Relaxed structures from a DFT study of HNMe2 adsorbed on fluorinated anatase TiO2(101), with 5.2 terminal F and 5.2 bridging F per nm²

They can include metastable forms and reference structures, such as a clean host or a free molecule. Learned potentials proposed many of the starting structures, and made any amorphous part.

A slab (C2F24H7NO84Ti48), relaxed in r2SCAN+rVV10 with the first 42 atoms held:
166
Lattice="11.3252 0 0 0 10.2475 0 0 0 36" pbc="T T F"
F 3.767 3.546 5.002
F 7.538 3.544 5.002
F 11.314 3.545 5
F 1.879 8.669 5.002
F 5.65 8.667 5.001
F 9.429 8.669 5.001
F 3.764 1.224 6.089
F 7.542 1.224 6.09
F 11.317 1.224 6.089
F 1.877 6.347 6.089
F 5.652 6.347 6.089
F 9.429 6.348 6.089
Ti 3.766 3.128 6.697
Ti 7.542 3.128 6.697
Ti 11.317 3.127 6.695
Ti 1.878 8.25 6.697
Ti 5.652 8.25 6.696
Ti 9.428 8.251 6.696
O 1.878 3.411 6.979
O 5.653 3.412 6.982
O 9.428 3.411 6.98
O 3.765 8.535 6.982
O 7.541 8.535 6.98
O 11.316 8.536 6.98
O 3.765 4.921 7.495
O 7.541 4.921 7.494
O 11.316 4.92 7.494
O 1.878 10.044 7.495
O 5.653 10.044 7.493
O 9.428 10.045 7.494
Ti 3.766 0.142 7.724
Ti 7.541 0.141 7.724
Ti 11.317 0.142 7.724
Ti 1.879 5.265 7.725
Ti 5.654 5.265 7.725
Ti 9.43 5.266 7.725
O 3.767 1.957 8.402
O 7.542 1.957 8.403
O 11.316 1.958 8.403
O 1.879 7.081 8.402
O 5.655 7.081 8.403
O 9.43 7.081 8.403
O 1.876 4.925 9.569
O 5.651 4.927 9.566
O 9.428 4.925 9.566
O 3.768 10.047 9.568
O 7.541 10.048 9.568
O 11.318 10.048 9.568
Ti 3.765 1.674 10.265
Ti 7.54 1.674 10.264
Ti 11.314 1.675 10.265
Ti 1.881 6.801 10.265
Ti 5.657 6.801 10.262
Ti 9.43 6.802 10.265
O 1.877 2.019 10.469
O 5.651 2.017 10.47
O 9.428 2.018 10.469
O 3.768 7.145 10.466
O 7.543 7.145 10.468
O 11.319 7.143 10.469
O 3.762 3.507 11.024
O 7.54 3.509 11.02
O 11.315 3.509 11.023
O 1.881 8.632 11.025
O 5.655 8.633 11.032
O 9.432 8.633 11.025
Ti 1.877 3.855 11.219
Ti 5.652 3.85 11.225
Ti 9.426 3.855 11.218
Ti 3.769 8.979 11.223
Ti 7.544 8.98 11.227
Ti 11.319 8.978 11.221
O 3.757 0.585 11.907
O 7.538 0.59 11.908
O 11.314 0.587 11.909
O 1.891 5.712 11.91
O 5.657 5.717 11.902
O 9.436 5.713 11.904
O 1.866 3.555 13.097
O 5.647 3.563 13.088
O 9.424 3.555 13.09
O 0 8.675 13.095
O 3.764 8.676 13.103
O 7.553 8.682 13.097
Ti 3.762 0.281 13.776
Ti 7.534 0.286 13.778
Ti 11.31 0.283 13.776
Ti 1.888 5.412 13.776
Ti 5.663 5.412 13.761
Ti 9.433 5.416 13.773
O 1.872 0.623 13.987
O 5.647 0.629 13.969
O 9.424 0.634 13.977
O 0.002 5.761 13.973
O 3.775 5.76 13.985
O 7.548 5.761 13.973
O 3.753 2.124 14.506
O 7.536 2.121 14.543
O 11.317 2.118 14.542
O 5.659 7.25 14.53
O 9.435 7.244 14.544
O 1.889 7.243 14.553
Ti 1.876 2.456 14.736
Ti 9.421 2.461 14.737
Ti 0 7.581 14.747
Ti 5.641 2.442 14.763
Ti 3.78 7.585 14.756
Ti 7.546 7.586 14.761
O 1.904 4.336 15.434
O 5.679 4.353 15.422
O 9.458 4.35 15.419
O 3.775 9.478 15.448
O 7.511 9.474 15.436
O 11.297 9.464 15.428
O 1.907 2.173 16.618
O 5.577 2.189 16.59
O 9.425 2.199 16.599
O 0.003 7.312 16.612
O 3.796 7.315 16.626
O 7.531 7.318 16.607
Ti 5.686 3.965 17.215
Ti 1.912 4.039 17.265
Ti 9.445 4.038 17.25
Ti 3.789 9.158 17.276
Ti 7.488 9.196 17.275
Ti 11.28 9.166 17.262
O 3.811 4.334 17.536
O 0.019 4.35 17.519
O 7.563 4.378 17.465
O 1.868 9.512 17.498
O 9.401 9.498 17.508
O 5.628 9.474 17.581
O 7.509 0.791 17.997
O 11.285 0.766 17.985
O 1.912 5.863 18.011
O 5.674 5.871 18.046
O 9.455 5.874 18.022
O 3.773 0.691 18.214
Ti 1.807 1.027 18.265
Ti 9.343 1.046 18.296
Ti 3.82 6.141 18.316
Ti 0.016 6.154 18.299
Ti 7.553 6.16 18.296
Ti 5.588 0.943 18.742
F 1.954 2.949 18.912
F 5.891 2.858 18.907
F 9.411 2.953 18.899
F 3.72 8.038 18.933
F 7.582 8.047 18.896
F 11.318 8.071 18.901
F 9.389 0.643 20.005
F 1.696 0.708 20.007
F 3.794 5.693 20.023
F 7.556 5.71 19.997
F 0.036 5.759 20.008
F 6.271 10.164 20.012
H 3.675 2.053 20.334
N 4.512 1.562 20.642
H 3.686 9.857 20.764
H 5.381 3.453 21.05
C 4.09 0.376 21.419
C 5.288 2.474 21.51
H 6.278 2.049 21.674
H 4.959 10.227 21.938
H 3.324 0.662 22.141
H 4.785 2.578 22.475

A slab (C2F24H7NO84Ti48), relaxed in r2SCAN+rVV10 with the first 42 atoms held:
166
Lattice="11.3252 0 0 0 10.2475 0 0 0 36" pbc="T T F"
F 3.767 3.546 5.002
F 7.538 3.544 5.002
F 11.314 3.545 5
F 1.879 8.669 5.002
F 5.65 8.667 5.001
F 9.429 8.669 5.001
F 3.764 1.224 6.089
F 7.542 1.224 6.09
F 11.317 1.224 6.089
F 1.877 6.347 6.089
F 5.652 6.347 6.089
F 9.429 6.348 6.089
Ti 3.766 3.128 6.697
Ti 7.542 3.128 6.697
Ti 11.317 3.127 6.695
Ti 1.878 8.25 6.697
Ti 5.652 8.25 6.696
Ti 9.428 8.251 6.696
O 1.878 3.411 6.979
O 5.653 3.412 6.982
O 9.428 3.411 6.98
O 3.765 8.535 6.982
O 7.541 8.535 6.98
O 11.316 8.536 6.98
O 3.765 4.921 7.495
O 7.541 4.921 7.494
O 11.316 4.92 7.494
O 1.878 10.044 7.495
O 5.653 10.044 7.493
O 9.428 10.045 7.494
Ti 3.766 0.142 7.724
Ti 7.541 0.141 7.724
Ti 11.317 0.142 7.724
Ti 1.879 5.265 7.725
Ti 5.654 5.265 7.725
Ti 9.43 5.266 7.725
O 3.767 1.957 8.402
O 7.542 1.957 8.403
O 11.316 1.958 8.403
O 1.879 7.081 8.402
O 5.655 7.081 8.403
O 9.43 7.081 8.403
O 1.876 4.925 9.57
O 5.652 4.926 9.566
O 9.429 4.925 9.569
O 3.766 10.048 9.566
O 7.542 10.048 9.567
O 11.317 10.048 9.568
Ti 3.766 1.678 10.265
Ti 7.54 1.677 10.264
Ti 11.315 1.677 10.264
Ti 1.879 6.798 10.265
Ti 5.655 6.8 10.263
Ti 9.429 6.798 10.265
O 1.878 2.02 10.469
O 5.653 2.02 10.469
O 9.429 2.019 10.469
O 3.766 7.143 10.465
O 7.544 7.144 10.467
O 11.317 7.142 10.47
O 3.763 3.508 11.028
O 7.542 3.509 11.024
O 11.316 3.509 11.024
O 1.878 8.632 11.025
O 5.654 8.633 11.024
O 9.431 8.632 11.026
Ti 1.877 3.853 11.225
Ti 5.654 3.854 11.227
Ti 9.428 3.853 11.224
Ti 3.767 8.978 11.215
Ti 7.542 8.98 11.221
Ti 11.317 8.98 11.221
O 3.763 0.585 11.901
O 7.542 0.589 11.904
O 11.316 0.59 11.907
O 1.883 5.712 11.912
O 5.655 5.72 11.903
O 9.433 5.71 11.911
O 1.864 3.553 13.102
O 5.654 3.567 13.088
O 9.434 3.55 13.098
O 3.765 8.675 13.092
O 7.544 8.681 13.094
O 11.319 8.681 13.1
Ti 3.765 0.287 13.77
Ti 7.538 0.289 13.774
Ti 11.315 0.29 13.775
Ti 1.881 5.407 13.777
Ti 5.657 5.414 13.768
Ti 9.432 5.409 13.778
O 1.873 0.637 13.97
O 5.652 0.623 13.974
O 9.431 0.643 13.968
O 3.767 5.764 13.979
O 7.546 5.76 13.98
O 11.321 5.76 13.985
O 3.759 2.124 14.504
O 7.541 2.122 14.536
O 1.88 7.244 14.549
O 9.434 7.243 14.545
O 5.655 7.255 14.53
O 11.319 2.116 14.576
Ti 3.768 7.591 14.739
Ti 7.545 7.589 14.747
Ti 11.32 7.59 14.748
Ti 5.647 2.447 14.761
Ti 1.883 2.452 14.755
Ti 9.424 2.456 14.753
O 1.897 4.334 15.439
O 9.446 4.338 15.427
O 5.654 4.358 15.423
O 3.736 9.48 15.425
O 7.564 9.479 15.427
O 11.312 9.479 15.433
O 1.94 2.169 16.632
O 5.605 2.192 16.578
O 9.397 2.183 16.627
O 3.785 7.329 16.615
O 7.524 7.325 16.605
O 11.319 7.334 16.617
Ti 5.667 3.958 17.222
Ti 1.898 4.036 17.269
Ti 9.431 4.037 17.261
Ti 3.807 9.169 17.257
Ti 7.489 9.18 17.262
Ti 11.301 9.19 17.267
O 5.64 9.489 17.427
O 0 4.364 17.502
O 7.547 4.385 17.461
O 1.884 9.549 17.497
O 9.414 9.543 17.495
O 3.793 4.325 17.567
O 1.898 5.87 17.997
O 5.657 5.879 18.04
O 9.439 5.875 18.025
O 11.307 0.776 18.067
O 3.822 0.729 18.245
O 7.489 0.74 18.163
Ti 1.835 1.031 18.325
Ti 9.357 1.043 18.335
Ti 0.001 6.164 18.288
Ti 3.8 6.162 18.302
Ti 7.532 6.159 18.293
Ti 5.602 0.912 18.781
F 5.889 2.869 18.89
F 1.817 2.955 18.92
F 9.396 2.961 18.92
F 3.739 8.069 18.902
F 7.604 8.05 18.889
F 11.319 8.086 18.897
F 5.865 9.791 19.902
F 7.533 5.706 19.995
F 0.029 5.771 19.998
F 3.757 5.776 20.022
F 1.857 0.651 20.056
F 9.435 0.652 20.052
H 3.241 2.653 20.56
H 4.685 3.67 20.74
N 5.05 1.603 20.846
C 4.183 2.77 21.082
H 4.588 0.769 21.199
H 6.845 2.645 21.166
H 6.956 0.887 21.441
C 6.334 1.77 21.565
H 3.985 2.869 22.153
H 6.15 1.932 22.63

A slab (C2F24H7NO84Ti48), relaxed in r2SCAN+rVV10 with the first 42 atoms held:
166
Lattice="11.3252 0 0 0 10.2475 0 0 0 36" pbc="T T F"
F 3.767 3.546 5.002
F 7.538 3.544 5.002
F 11.314 3.545 5
F 1.879 8.669 5.002
F 5.65 8.667 5.001
F 9.429 8.669 5.001
F 3.764 1.224 6.089
F 7.542 1.224 6.09
F 11.317 1.224 6.089
F 1.877 6.347 6.089
F 5.652 6.347 6.089
F 9.429 6.348 6.089
Ti 3.766 3.128 6.697
Ti 7.542 3.128 6.697
Ti 11.317 3.127 6.695
Ti 1.878 8.25 6.697
Ti 5.652 8.25 6.696
Ti 9.428 8.251 6.696
O 1.878 3.411 6.979
O 5.653 3.412 6.982
O 9.428 3.411 6.98
O 3.765 8.535 6.982
O 7.541 8.535 6.98
O 11.316 8.536 6.98
O 3.765 4.921 7.495
O 7.541 4.921 7.494
O 11.316 4.92 7.494
O 1.878 10.044 7.495
O 5.653 10.044 7.493
O 9.428 10.045 7.494
Ti 3.766 0.142 7.724
Ti 7.541 0.141 7.724
Ti 11.317 0.142 7.724
Ti 1.879 5.265 7.725
Ti 5.654 5.265 7.725
Ti 9.43 5.266 7.725
O 3.767 1.957 8.402
O 7.542 1.957 8.403
O 11.316 1.958 8.403
O 1.879 7.081 8.402
O 5.655 7.081 8.403
O 9.43 7.081 8.403
O 1.878 4.924 9.57
O 5.653 4.924 9.57
O 9.429 4.924 9.57
O 3.766 10.048 9.57
O 7.541 10.048 9.569
O 11.317 10.048 9.57
Ti 3.766 1.677 10.265
Ti 7.542 1.678 10.264
Ti 11.317 1.677 10.265
Ti 1.879 6.8 10.265
Ti 5.654 6.801 10.265
Ti 9.43 6.801 10.266
O 1.879 2.023 10.465
O 5.654 2.023 10.465
O 9.429 2.022 10.466
O 3.766 7.145 10.465
O 7.542 7.145 10.466
O 11.317 7.145 10.466
O 3.766 3.507 11.034
O 7.542 3.508 11.033
O 11.317 3.507 11.034
O 1.879 8.631 11.033
O 5.654 8.631 11.032
O 9.43 8.631 11.032
Ti 1.879 3.857 11.22
Ti 5.654 3.857 11.217
Ti 9.43 3.857 11.217
Ti 3.766 8.981 11.217
Ti 7.542 8.979 11.214
Ti 11.317 8.981 11.217
O 3.766 0.59 11.908
O 7.542 0.59 11.906
O 11.318 0.59 11.908
O 1.88 5.713 11.91
O 5.653 5.713 11.909
O 9.431 5.713 11.909
O 1.879 3.556 13.103
O 5.654 3.555 13.101
O 9.429 3.555 13.101
O 3.767 8.68 13.101
O 7.542 8.679 13.097
O 11.317 8.68 13.101
Ti 3.766 0.288 13.774
Ti 7.542 0.291 13.77
Ti 11.318 0.288 13.774
Ti 1.88 5.41 13.776
Ti 5.653 5.412 13.775
Ti 9.431 5.412 13.775
O 1.879 0.64 13.975
O 5.654 0.641 13.972
O 9.43 0.641 13.972
O 3.766 5.763 13.977
O 7.542 5.763 13.974
O 11.318 5.763 13.977
O 1.88 7.246 14.549
O 5.654 7.245 14.55
O 3.766 2.121 14.55
O 7.542 2.121 14.551
O 11.318 2.122 14.55
O 9.431 7.245 14.55
Ti 1.879 2.463 14.747
Ti 5.653 2.464 14.738
Ti 9.43 2.464 14.738
Ti 3.766 7.588 14.742
Ti 7.542 7.587 14.733
Ti 11.319 7.588 14.742
O 1.879 4.349 15.439
O 5.653 4.348 15.435
O 9.432 4.349 15.435
O 3.765 9.475 15.435
O 7.542 9.473 15.426
O 11.319 9.475 15.435
O 1.879 2.192 16.623
O 5.65 2.192 16.617
O 9.435 2.192 16.617
O -0.001 7.32 16.621
O 3.761 7.32 16.621
O 7.542 7.32 16.613
Ti 7.542 9.165 17.249
Ti 1.88 4.029 17.265
Ti 5.65 4.035 17.262
Ti 9.434 4.035 17.261
Ti 3.765 9.157 17.261
Ti 11.32 9.157 17.261
O 3.765 4.37 17.52
O 7.542 4.368 17.512
O 11.319 4.369 17.521
O 1.88 9.497 17.518
O 5.653 9.498 17.504
O 9.431 9.499 17.504
O 7.542 0.762 18.011
O 5.654 5.883 18.025
O 9.431 5.883 18.024
O 3.769 0.756 18.056
O 11.315 0.756 18.056
O 1.88 5.88 18.052
Ti 1.879 1.04 18.333
Ti 5.653 1.046 18.3
Ti 9.43 1.046 18.3
Ti 3.765 6.166 18.32
Ti 7.541 6.165 18.29
Ti 11.318 6.166 18.32
F 1.881 2.939 18.924
F 5.653 2.942 18.915
F 9.43 2.942 18.915
F 3.779 8.072 18.92
F 7.543 8.081 18.908
F 11.304 8.072 18.92
F 1.88 0.612 20.033
F 5.718 0.615 20.014
F 9.366 0.615 20.014
F 3.794 5.763 20.026
F 7.544 5.776 20.008
F 11.292 5.763 20.027
H 6.189 7.628 21.159
H 8.894 7.643 21.17
H 7.529 9.864 21.171
N 7.53 9.11 21.843
H 5.458 9.068 21.898
H 9.602 9.091 21.917
C 6.301 8.382 21.954
C 8.766 8.396 21.965
H 6.273 7.848 22.907
H 8.791 7.86 22.918

A slab (C2F24H7NO84Ti48, net moment 1.1 μB), relaxed in r2SCAN+rVV10 with the first 42 atoms held:
166
Lattice="11.3252 0 0 0 10.2475 0 0 0 36" pbc="T T F"
F 3.767 3.546 5.002
F 7.538 3.544 5.002
F 11.314 3.545 5
F 1.879 8.669 5.002
F 5.65 8.667 5.001
F 9.429 8.669 5.001
F 3.764 1.224 6.089
F 7.542 1.224 6.09
F 11.317 1.224 6.089
F 1.877 6.347 6.089
F 5.652 6.347 6.089
F 9.429 6.348 6.089
Ti 3.766 3.128 6.697
Ti 7.542 3.128 6.697
Ti 11.317 3.127 6.695
Ti 1.878 8.25 6.697
Ti 5.652 8.25 6.696
Ti 9.428 8.251 6.696
O 1.878 3.411 6.979
O 5.653 3.412 6.982
O 9.428 3.411 6.98
O 3.765 8.535 6.982
O 7.541 8.535 6.98
O 11.316 8.536 6.98
O 3.765 4.921 7.495
O 7.541 4.921 7.494
O 11.316 4.92 7.494
O 1.878 10.044 7.495
O 5.653 10.044 7.493
O 9.428 10.045 7.494
Ti 3.766 0.142 7.724
Ti 7.541 0.141 7.724
Ti 11.317 0.142 7.724
Ti 1.879 5.265 7.725
Ti 5.654 5.265 7.725
Ti 9.43 5.266 7.725
O 3.767 1.957 8.402
O 7.542 1.957 8.403
O 11.316 1.958 8.403
O 1.879 7.081 8.402
O 5.655 7.081 8.403
O 9.43 7.081 8.403
O 1.878 4.924 9.572
O 5.653 4.924 9.571
O 9.429 4.924 9.571
O 3.766 10.048 9.571
O 7.54 10.048 9.569
O 11.317 10.048 9.57
Ti 3.766 1.678 10.265
Ti 7.541 1.68 10.264
Ti 11.317 1.678 10.265
Ti 1.879 6.8 10.266
Ti 5.653 6.801 10.266
Ti 9.43 6.801 10.266
O 1.879 2.024 10.464
O 5.653 2.024 10.464
O 9.429 2.024 10.465
O 3.766 7.146 10.464
O 7.542 7.146 10.465
O 11.317 7.146 10.465
O 3.766 3.507 11.038
O 7.541 3.507 11.037
O 11.317 3.507 11.039
O 1.879 8.63 11.037
O 5.653 8.63 11.035
O 9.43 8.631 11.034
Ti 1.879 3.858 11.22
Ti 5.653 3.858 11.215
Ti 9.43 3.858 11.215
Ti 3.766 8.982 11.216
Ti 7.541 8.98 11.21
Ti 11.317 8.982 11.216
O 3.765 0.59 11.909
O 7.541 0.591 11.906
O 11.318 0.59 11.909
O 1.879 5.714 11.912
O 5.652 5.714 11.911
O 9.431 5.714 11.911
O 1.879 3.556 13.108
O 5.653 3.556 13.104
O 9.429 3.556 13.104
O 3.767 8.68 13.104
O 7.542 8.678 13.097
O 11.316 8.68 13.104
Ti 3.765 0.289 13.773
Ti 7.541 0.294 13.767
Ti 11.318 0.289 13.773
Ti 1.879 5.409 13.777
Ti 5.651 5.413 13.776
Ti 9.432 5.413 13.776
O 1.879 0.643 13.974
O 5.653 0.644 13.97
O 9.43 0.644 13.97
O 3.765 5.765 13.978
O 7.542 5.765 13.972
O 11.318 5.765 13.978
O 3.766 2.121 14.557
O 7.541 2.12 14.558
O 11.317 2.121 14.557
O 1.879 7.246 14.554
O 5.652 7.245 14.556
O 9.431 7.245 14.556
Ti 1.879 2.465 14.747
Ti 5.652 2.466 14.734
Ti 9.43 2.466 14.734
Ti 3.764 7.591 14.739
Ti 7.542 7.588 14.725
Ti 11.319 7.591 14.739
O 1.879 4.35 15.444
O 5.653 4.35 15.438
O 9.43 4.35 15.438
O 3.763 9.477 15.437
O 7.541 9.475 15.422
O 11.319 9.477 15.437
O 1.879 2.192 16.631
O 5.647 2.193 16.622
O 9.436 2.193 16.622
O 0 7.323 16.627
O 3.758 7.323 16.627
O 7.542 7.322 16.615
Ti 7.541 9.172 17.242
Ti 1.879 4.027 17.267
Ti 5.648 4.036 17.263
Ti 9.435 4.036 17.263
Ti 3.763 9.158 17.26
Ti 11.319 9.158 17.26
O 3.764 4.372 17.524
O 7.542 4.37 17.516
O 11.319 4.372 17.524
O 1.879 9.503 17.52
O 5.652 9.504 17.5
O 9.431 9.504 17.499
O 7.541 0.766 18.003
O 5.653 5.886 18.024
O 9.43 5.886 18.024
O 3.77 0.757 18.07
O 11.313 0.757 18.07
O 1.879 5.881 18.062
Ti 1.879 1.043 18.336
Ti 5.653 1.051 18.291
Ti 9.43 1.051 18.291
Ti 3.764 6.171 18.316
Ti 7.542 6.17 18.272
Ti 11.319 6.171 18.316
F 1.879 2.941 18.933
F 5.652 2.943 18.921
F 9.431 2.943 18.921
F 3.784 8.078 18.925
F 7.541 8.092 18.907
F 11.299 8.078 18.925
F 1.879 0.614 20.04
F 5.747 0.613 20.014
F 9.336 0.612 20.014
F 3.805 5.777 20.03
F 7.541 5.81 20.006
F 11.279 5.777 20.03
H 7.539 9.851 21.047
H 6.169 7.562 21.158
H 8.907 7.56 21.16
N 7.538 9.058 21.675
H 5.471 9.079 21.765
H 9.606 9.077 21.768
C 6.296 8.382 21.88
C 8.779 8.381 21.882
H 6.278 7.934 22.877
H 8.796 7.933 22.88
